Relaxed structures: P-4m2 HgCdTe2(100) [zincblende (110)] on R-3m Ba3V2O8(01-12)

3 cells of HgCdTe2(100) on 2 of Ba3V2O8(01-12), with [011] along [01-1-1]; the film is strained by +1.7% and −2.3% in the plane and +0.6% along its normal. The learned potential PET-MAD placed the film on the substrate, for up to three pairs of terminations. DFT then relaxed up to 6 Å on each side of the interface, with the rest of the substrate held and the rest of the film rigid, and the same atoms of each slab alone.

The interface (24 Ba, 15 Cd, 15 Hg, 64 O, 30 Te and 16 V atoms), relaxed in r2SCAN+rVV10:
164
Lattice="0 7.8337 0 -11.5015 0 0 0 0 56" pbc="T T F"
O -5.763 6.183 7.533
O -0.013 6.183 7.533
Ba -8.633 5.485 8.102
Ba -2.883 5.485 8.102
O -5.784 1.034 8.342
O -0.033 1.034 8.342
V -5.761 7.279 8.824
V -0.01 7.279 8.824
O -10.039 3.849 9.633
O -4.289 3.849 9.633
O -7.213 3.852 9.638
O -1.462 3.852 9.638
O -10.054 7.022 9.771
O -7.199 7.007 9.793
O -4.303 7.022 9.771
O -1.448 7.007 9.793
Ba -8.619 1.533 9.863
Ba -2.868 1.533 9.863
V -5.751 3.64 10.51
V 0 3.64 10.51
O -5.75 2.114 11.269
O 0.001 2.114 11.269
Ba -8.625 5.387 11.618
Ba -2.874 5.387 11.618
O -5.751 4.824 11.757
O 0 4.824 11.757
O -8.628 0.279 12.189
O -2.877 0.279 12.189
Ba -5.75 7.557 12.347
Ba 0.001 7.557 12.347
O -8.625 3.012 12.687
O -2.874 3.012 12.687
V -8.626 1.482 13.412
V -2.875 1.482 13.412
O -10.025 5.928 14.106
O -7.227 5.928 14.106
O -4.274 5.928 14.106
O -1.476 5.928 14.106
Ba -5.751 3.612 14.248
Ba 0 3.612 14.248
O -10.025 1.297 14.391
O -7.227 1.297 14.391
O -4.274 1.297 14.391
O -1.476 1.297 14.391
V -8.626 5.742 15.085
V -2.875 5.742 15.085
O -8.626 4.199 15.807
O -2.875 4.199 15.807
Ba -5.751 7.494 16.098
Ba 0 7.494 16.098
O -8.626 6.955 16.301
O -2.875 6.955 16.301
O -5.751 2.38 16.707
O 0 2.38 16.707
Ba -8.626 1.841 16.91
Ba -2.875 1.841 16.91
O -5.751 5.136 17.201
O 0 5.136 17.201
V -5.751 3.593 17.923
V 0 3.593 17.923
O -10.102 0.205 18.617
O -7.15 0.205 18.617
O -4.352 0.205 18.617
O -1.399 0.205 18.617
Ba -8.626 5.723 18.759
Ba -2.875 5.723 18.759
O -10.102 3.407 18.902
O -7.15 3.407 18.902
O -4.352 3.407 18.902
O -1.399 3.407 18.902
V -5.751 0.019 19.596
V 0 0.019 19.596
O -11.491 6.301 20.269
O -5.809 6.322 20.319
Ba -8.601 1.752 20.572
Ba -2.891 1.78 20.666
O -11.461 1.211 20.849
O -5.76 1.229 20.799
O -8.712 4.484 21.232
O -2.828 4.476 21.27
Ba -11.471 3.976 21.39
Ba -5.777 3.95 21.451
O -3.034 7.207 21.543
O -8.662 7.196 21.79
V -2.911 5.76 22.411
V -8.66 5.639 22.505
O -7.37 2.284 22.898
Ba -5.951 7.785 23.149
Ba -11.193 0.038 23.248
O -4.41 2.239 23.165
O -4.348 5.53 23.322
O -1.439 5.712 23.299
O -1.608 1.997 23.357
O -7.194 5.405 23.364
O -10.104 5.464 23.404
O -10.096 2.534 23.531
V -3.114 1.879 24.225
V -8.515 2.148 24.16
O -8.58 0.529 24.518
Ba -0.482 3.946 24.875
O -3.437 0.373 24.996
Ba -5.543 4.244 25.231
O -3.082 3.095 25.375
O -7.846 3.037 25.524
Te -6.51 7.473 27.081
Cd -3.702 0.03 27.174
Te -10.691 2.12 27.512
Cd -7.905 2.069 27.51
Te -2.494 5.338 27.548
Cd -11.463 4.598 28.489
Te -6.56 3.602 29.567
Hg -3.695 3.874 29.618
Hg -7.045 6.391 29.578
Te -2.862 1.173 29.658
Hg -0.109 0.946 29.932
Te -10.071 6.429 29.933
Te -10.364 2.436 32.027
Cd -7.526 2.453 32.023
Te -2.696 5.047 32.027
Cd -11.36 5.064 32.023
Te -6.53 7.658 32.027
Cd -3.692 7.675 32.023
Te -2.719 1.127 34.34
Hg -11.384 1.164 34.345
Te -6.553 3.738 34.34
Hg -3.717 3.775 34.345
Te -10.387 6.349 34.34
Hg -7.551 6.386 34.345
Te -10.364 2.436 36.662
Cd -7.526 2.453 36.657
Te -2.696 5.047 36.662
Cd -11.36 5.064 36.657
Te -6.53 7.658 36.662
Cd -3.692 7.675 36.657
Te -2.719 1.127 38.975
Hg -11.384 1.164 38.98
Te -6.553 3.738 38.975
Hg -3.717 3.775 38.98
Te -10.387 6.349 38.975
Hg -7.551 6.386 38.98
Te -10.364 2.436 41.297
Cd -7.526 2.453 41.292
Te -2.696 5.047 41.297
Cd -11.36 5.064 41.292
Te -6.53 7.658 41.297
Cd -3.692 7.675 41.292
Te -2.719 1.127 43.61
Hg -11.384 1.164 43.615
Te -6.553 3.738 43.61
Hg -3.717 3.775 43.615
Te -10.387 6.349 43.61
Hg -7.551 6.386 43.615
Te -10.334 2.483 45.904
Te -2.667 5.094 45.904
Te -6.5 7.705 45.904
Cd -7.482 2.52 46.003
Cd -11.316 5.131 46.003
Cd -3.649 7.742 46.003
Hg -0.174 0.809 47.663
Hg -4.008 3.421 47.663
Hg -7.842 6.032 47.663
Te -2.814 1.025 48.459
Te -6.648 3.637 48.459
Te -10.482 6.248 48.459

The strained slab of P-4m2 HgCdTe2(100) [zincblende (110)] alone (15 Cd, 15 Hg and 30 Te atoms), relaxed in r2SCAN+rVV10:
60
Lattice="0 7.8337 0 -11.5015 0 0 0 0 34.56" pbc="T T F"
Te -10.428 2.325 6.639
Te -2.76 4.936 6.639
Te -6.594 7.547 6.639
Cd -7.785 2.09 7.461
Cd -0.117 4.702 7.461
Cd -3.951 7.313 7.461
Hg -11.266 1.227 9.068
Hg -3.599 3.838 9.068
Hg -7.432 6.449 9.068
Te -2.642 1.153 9.237
Te -6.476 3.764 9.237
Te -10.31 6.375 9.237
Te -10.352 2.421 11.5
Cd -7.513 2.438 11.495
Cd -11.347 5.05 11.495
Te -2.684 5.032 11.5
Te -6.518 7.644 11.5
Cd -3.68 7.661 11.495
Hg -11.372 1.149 13.818
Te -2.707 1.112 13.813
Te -6.541 3.723 13.813
Hg -3.704 3.76 13.818
Te -10.374 6.335 13.813
Hg -7.538 6.372 13.818
Te -10.352 2.421 16.134
Cd -7.513 2.438 16.13
Cd -11.347 5.05 16.13
Te -2.684 5.032 16.134
Te -6.518 7.644 16.134
Cd -3.68 7.661 16.13
Te -2.707 1.112 18.448
Te -6.541 3.723 18.448
Te -10.374 6.335 18.448
Hg -11.372 1.149 18.453
Hg -3.704 3.76 18.453
Hg -7.538 6.372 18.453
Te -10.352 2.421 20.769
Cd -7.513 2.438 20.765
Cd -11.347 5.05 20.765
Te -2.684 5.032 20.769
Te -6.518 7.644 20.769
Cd -3.68 7.661 20.765
Hg -11.372 1.149 23.088
Te -2.707 1.112 23.082
Te -6.541 3.723 23.082
Hg -3.704 3.76 23.088
Te -10.374 6.335 23.082
Hg -7.538 6.372 23.088
Te -10.322 2.468 25.376
Te -2.654 5.079 25.376
Te -6.488 7.691 25.376
Cd -7.47 2.505 25.475
Cd -11.304 5.116 25.475
Cd -3.636 7.728 25.475
Hg -0.162 0.795 27.135
Hg -3.996 3.406 27.135
Hg -7.83 6.017 27.135
Te -2.802 1.011 27.931
Te -6.635 3.622 27.931
Te -10.469 6.233 27.931

The interface (24 Ba, 15 Cd, 15 Hg, 64 O, 30 Te and 16 V atoms), relaxed in r2SCAN+rVV10:
164
Lattice="0 7.8337 0 -11.5015 0 0 0 0 56" pbc="T T F"
O -5.763 6.183 7.506
O -0.013 6.183 7.506
Ba -8.633 5.485 8.074
Ba -2.883 5.485 8.074
O -5.784 1.034 8.314
O -0.033 1.034 8.314
V -5.761 7.279 8.797
V -0.01 7.279 8.797
O -10.039 3.849 9.606
O -4.289 3.849 9.606
O -7.213 3.852 9.61
O -1.462 3.852 9.61
O -10.054 7.022 9.744
O -4.303 7.022 9.744
Ba -8.619 1.533 9.836
Ba -2.868 1.533 9.836
O -7.199 7.007 9.766
O -1.448 7.007 9.766
V -5.751 3.64 10.483
V 0 3.64 10.483
O -5.75 2.114 11.242
O 0.001 2.114 11.242
Ba -8.625 5.387 11.591
Ba -2.874 5.387 11.591
O -5.751 4.824 11.73
O 0 4.824 11.73
O -8.628 0.279 12.162
O -2.877 0.279 12.162
Ba -5.75 7.557 12.32
Ba 0.001 7.557 12.32
O -8.625 3.012 12.659
O -2.874 3.012 12.659
V -8.626 1.482 13.385
V -2.875 1.482 13.385
O -10.025 5.928 14.079
O -7.227 5.928 14.079
O -4.274 5.928 14.079
O -1.476 5.928 14.079
Ba -5.751 3.612 14.221
Ba 0 3.612 14.221
O -10.025 1.297 14.364
O -7.227 1.297 14.364
O -4.274 1.297 14.364
O -1.476 1.297 14.364
V -8.626 5.742 15.057
V -2.875 5.742 15.057
O -8.626 4.199 15.78
O -2.875 4.199 15.78
Ba -5.751 7.494 16.07
Ba 0 7.494 16.07
O -8.626 6.955 16.274
O -2.875 6.955 16.274
O -5.751 2.38 16.68
O 0 2.38 16.68
Ba -8.626 1.841 16.883
Ba -2.875 1.841 16.883
O -5.751 5.136 17.174
O 0 5.136 17.174
V -5.751 3.593 17.896
V 0 3.593 17.896
O -10.102 0.205 18.589
O -7.15 0.205 18.589
O -4.352 0.205 18.589
O -1.399 0.205 18.589
Ba -8.626 5.723 18.732
Ba -2.875 5.723 18.732
O -10.102 3.407 18.875
O -7.15 3.407 18.875
O -4.352 3.407 18.875
O -1.399 3.407 18.875
V -5.751 0.019 19.568
V 0 0.019 19.568
O -5.741 6.304 20.248
O -0.062 6.319 20.285
Ba -2.85 1.749 20.549
Ba -8.642 1.778 20.647
O -5.715 1.214 20.819
O -0.007 1.227 20.778
O -8.581 4.468 21.239
O -2.958 4.487 21.206
Ba -5.715 3.976 21.348
Ba -0.038 3.949 21.406
O -8.793 7.199 21.507
O -2.929 7.201 21.769
V -8.67 5.754 22.377
V -2.914 5.642 22.48
O -1.632 2.281 22.89
Ba -0.19 7.794 23.134
Ba -5.455 0.028 23.206
O -10.197 2.286 23.184
O -1.445 5.417 23.338
O -10.107 5.521 23.283
O -7.199 5.705 23.27
O -7.391 1.952 23.356
O -4.357 5.456 23.378
O -4.378 2.525 23.485
V -2.798 2.155 24.14
V -8.902 1.852 24.231
O -2.865 0.54 24.531
Ba -6.265 3.918 24.816
O -9.29 0.353 24.942
Ba -11.32 4.169 25.125
O -8.833 3.048 25.412
O -2.171 3.087 25.477
Te -0.84 7.572 27.068
Hg -9.604 0.021 27.379
Te -4.853 2.273 27.519
Te -8.257 5.397 27.454
Hg -2.082 2.188 27.659
Hg -5.66 4.787 28.352
Te -0.745 3.787 29.598
Cd -9.384 4.032 29.613
Cd -1.451 6.524 29.59
Te -8.56 1.339 29.68
Cd -5.793 1.178 29.894
Te -4.345 6.594 29.906
Te -4.581 2.567 32.026
Hg -1.745 2.604 32.031
Te -8.415 5.178 32.026
Hg -5.579 5.215 32.031
Hg -9.412 7.827 32.031
Te -0.747 7.79 32.026
Te -8.392 1.265 34.347
Cd -5.554 1.282 34.343
Cd -9.388 3.893 34.343
Te -0.725 3.876 34.347
Te -4.558 6.487 34.347
Cd -1.72 6.504 34.343
Te -4.581 2.567 36.661
Hg -1.745 2.604 36.666
Te -8.415 5.178 36.661
Hg -5.579 5.215 36.666
Hg -9.412 7.827 36.666
Te -0.747 7.79 36.661
Te -8.392 1.265 38.982
Cd -5.554 1.282 38.978
Cd -9.388 3.893 38.978
Te -0.725 3.876 38.982
Te -4.558 6.487 38.982
Cd -1.72 6.504 38.978
Te -4.581 2.567 41.295
Hg -1.745 2.604 41.301
Te -8.415 5.178 41.295
Hg -5.579 5.215 41.301
Hg -9.412 7.827 41.301
Te -0.747 7.79 41.295
Te -8.392 1.265 43.617
Cd -5.554 1.282 43.613
Cd -9.388 3.893 43.613
Te -0.725 3.876 43.617
Te -4.558 6.487 43.617
Cd -1.72 6.504 43.613
Te -4.522 2.604 45.879
Te -8.356 5.216 45.879
Te -0.689 7.827 45.879
Hg -9.311 0.07 46.047
Hg -1.644 2.681 46.047
Hg -5.478 5.292 46.047
Cd -5.829 0.938 47.669
Cd -9.662 3.549 47.669
Cd -1.995 6.16 47.669
Te -8.484 1.152 48.487
Te -0.817 3.764 48.487
Te -4.651 6.375 48.487

The strained slab of P-4m2 HgCdTe2(100) [zincblende (110)] alone (15 Cd, 15 Hg and 30 Te atoms), relaxed in r2SCAN+rVV10:
60
Lattice="0 7.8337 0 -11.5015 0 0 0 0 34.56" pbc="T T F"
Te -4.673 2.489 6.647
Te -8.507 5.101 6.647
Te -0.839 7.713 6.647
Hg -2.045 2.25 7.458
Hg -5.879 4.86 7.459
Hg -9.713 7.472 7.459
Cd -5.522 1.355 9.069
Cd -9.356 3.966 9.069
Cd -1.689 6.578 9.069
Te -8.37 1.322 9.209
Te -0.703 3.933 9.209
Te -4.536 6.544 9.209
Te -4.591 2.571 11.471
Hg -1.754 2.608 11.476
Te -8.425 5.182 11.471
Hg -5.588 5.22 11.476
Hg -9.422 7.831 11.476
Te -0.757 7.794 11.471
Te -8.402 1.269 13.793
Cd -5.564 1.286 13.788
Cd -9.397 3.897 13.788
Te -0.734 3.88 13.793
Te -4.568 6.491 13.793
Cd -1.73 6.508 13.788
Te -4.591 2.571 16.106
Hg -1.754 2.608 16.111
Te -8.425 5.182 16.106
Hg -5.588 5.22 16.111
Hg -9.422 7.831 16.111
Te -0.757 7.794 16.106
Te -8.402 1.269 18.427
Cd -5.564 1.286 18.423
Cd -9.397 3.897 18.423
Te -0.734 3.88 18.427
Te -4.568 6.491 18.427
Cd -1.73 6.508 18.423
Te -4.591 2.571 20.741
Hg -1.754 2.608 20.746
Te -8.425 5.182 20.741
Hg -5.588 5.22 20.746
Hg -9.422 7.831 20.746
Te -0.757 7.794 20.741
Te -8.402 1.269 23.062
Cd -5.564 1.286 23.058
Cd -9.397 3.897 23.058
Te -0.734 3.88 23.062
Te -4.568 6.491 23.062
Cd -1.73 6.508 23.058
Te -4.532 2.608 25.325
Te -8.366 5.22 25.325
Te -0.698 7.831 25.325
Hg -9.321 0.073 25.492
Hg -1.653 2.685 25.492
Hg -5.487 5.296 25.492
Cd -5.838 0.942 27.114
Cd -9.672 3.553 27.114
Cd -2.004 6.164 27.114
Te -8.494 1.156 27.932
Te -0.826 3.768 27.932
Te -4.66 6.379 27.932
